Relaxed crystal structures

Sr2Fe3O3S2 (Pbam), relaxed in r2SCAN:
{"group": "Pbam", "cell": {"a": 7.7, "b": 9.889, "c": 3.908}, "sites": [["Sr", "4g", 0.0937, 0.3429, 0], ["Fe", "2a", 0, 0, 0], ["Fe", "4h", 0.243, 0.5904, 0.5], ["O", "2d", 0, 0.5, 0.5], ["O", "4g", 0.2317, 0.0906, 0], ["S", "4h", 0.1007, 0.8395, 0.5]]}

CuMnO(SO4) (C2/m), relaxed in r2SCAN:
{"group": "C2/m", "cell": {"a": 9.504, "b": 6.353, "c": 8.014, "beta": 121.73}, "sites": [["Cu", "4e", 0.25, 0.25, 0], ["Mn", "4i", 0.0828, 0, 0.2185], ["S", "4i", 0.6022, 0, 0.302], ["O", "4i", 0.1567, 0, 0.0267], ["O", "4i", 0.7017, 0, 0.5174], ["O", "4i", 0.7042, 0, 0.2153], ["O", "8j", 0.4925, 0.1909, 0.2366]]}

Mn5Fe2O4S4 (I-4m2), relaxed in r2SCAN:
{"group": "I-4m2", "cell": {"a": 7.049, "c": 9.578}, "sites": [["Mn", "2a", 0, 0, 0], ["Mn", "8h", 0.2683, 0.7683, 0.25], ["Fe", "4f", 0, 0.5, 0.9805], ["O", "8i", 0.2563, 0, 0.1227], ["S", "8i", 0.2439, 0, 0.6109]]}

CuMnO(SO4) (C2/c), relaxed in r2SCAN:
{"group": "I2/a", "cell": {"a": 5.824, "b": 11.601, "c": 5.467, "beta": 94.03}, "sites": [["Mn", "4a", 0, 0, 0], ["Cu", "4d", 0.25, 0.25, 0.25], ["O", "4e", 0.25, 0.1298, 0], ["S", "4e", 0.25, 0.6296, 0], ["O", "8f", 0.7424, 0.0554, 0.7219], ["O", "8f", 0.9603, 0.1993, 0.5208]]}

CuMnO(SO4) (C2/m), relaxed in r2SCAN:
{"group": "I2/m", "cell": {"a": 5.77, "b": 5.441, "c": 11.627, "beta": 91.45}, "sites": [["Mn", "2a", 0, 0, 0], ["Mn", "2d", 0.5, 0, 0], ["Cu", "4e", 0.25, 0.25, 0.25], ["O", "4i", 0.2545, 0, 0.1309], ["S", "4i", 0.7843, 0.5, 0.1305], ["O", "8j", 0.7512, 0.7229, 0.0578], ["O", "4i", 0.0348, 0.5, 0.1678], ["O", "4i", 0.624, 0.5, 0.2242]]}

NiMnO(SO4) (Imma), relaxed in r2SCAN:
{"group": "Imma", "cell": {"a": 5.586, "b": 5.494, "c": 11.987}, "sites": [["Mn", "4a", 0, 0, 0], ["Ni", "4c", 0.25, 0.25, 0.25], ["O", "4e", 0, 0.25, 0.1274], ["S", "4e", 0, 0.25, 0.6295], ["O", "8i", 0.2176, 0.25, 0.5603], ["O", "8h", 0, 0.4745, 0.6985]]}

NiMnO(SO4) (C2/m), relaxed in r2SCAN:
{"group": "C2/m", "cell": {"a": 9.404, "b": 6.43, "c": 7.85, "beta": 120.09}, "sites": [["Ni", "4e", 0.25, 0.25, 0], ["Mn", "4i", 0.0759, 0, 0.2219], ["S", "4i", 0.6029, 0, 0.2875], ["O", "4i", 0.157, 0, 0.0335], ["O", "4i", 0.7228, 0, 0.4976], ["O", "4i", 0.6865, 0, 0.1694], ["O", "8j", 0.4957, 0.1876, 0.2386]]}

LiMnO(SO4) (Cc), relaxed in r2SCAN:
{"group": "Cc", "cell": {"a": 7.117, "b": 8.014, "c": 6.748, "beta": 113.52}, "sites": [["Li", "4a", 0, 0.2022, 0], ["Mn", "4a", 0.113, 0.4992, 0.3497], ["S", "4a", 0.1286, 0.1577, 0.6095], ["O", "4a", 0.1202, 0.4137, 0.1028], ["O", "4a", 0.2097, 0.2684, 0.4834], ["O", "4a", 0.2953, 0.0572, 0.7613], ["O", "4a", 0.4667, 0.4517, 0.9625], ["O", "4a", 0.5396, 0.2344, 0.2304]]}

Mn3O2(SO4)2 (P-1), relaxed in r2SCAN:
{"group": "P-1", "cell": {"a": 5.202, "b": 5.549, "c": 7.034, "alpha": 111.14, "beta": 105.37, "gamma": 95.27}, "sites": [["Mn", "1a", 0, 0, 0], ["Mn", "1b", 0, 0, 0.5], ["Mn", "1g", 0, 0.5, 0.5], ["S", "2i", 0.3633, 0.642, 0.2173], ["O", "2i", 0.9681, 0.1532, 0.2965], ["O", "2i", 0.3324, 0.8364, 0.1238], ["O", "2i", 0.249, 0.3704, 0.0648], ["O", "2i", 0.2176, 0.7064, 0.3877], ["O", "2i", 0.6554, 0.6708, 0.3329]]}

Co2Mn2O3S (C2), relaxed in r2SCAN:
{"group": "I2", "cell": {"a": 4.679, "b": 4.835, "c": 9.529, "beta": 91.43}, "sites": [["Mn", "4c", 0.7129, 0.968, 0.8602], ["Co", "4c", 0.2784, 0.5275, 0.8608], ["S", "2a", 0, 0.2678, 0], ["O", "2b", 0.5, 0.7434, 0], ["O", "4c", 0.4905, 0.2574, 0.7488]]}

Co2Mn2OS3 (C2), relaxed in r2SCAN:
{"group": "I2", "cell": {"a": 5.224, "b": 5.062, "c": 10.38, "beta": 88.34}, "sites": [["Mn", "4c", 0.7758, 0.024, 0.8876], ["Co", "4c", 0.2281, 0.4574, 0.8864], ["O", "2a", 0, 0.2449, 0], ["S", "2b", 0.5, 0.7167, 0], ["S", "4c", 0.4862, 0.229, 0.7476]]}
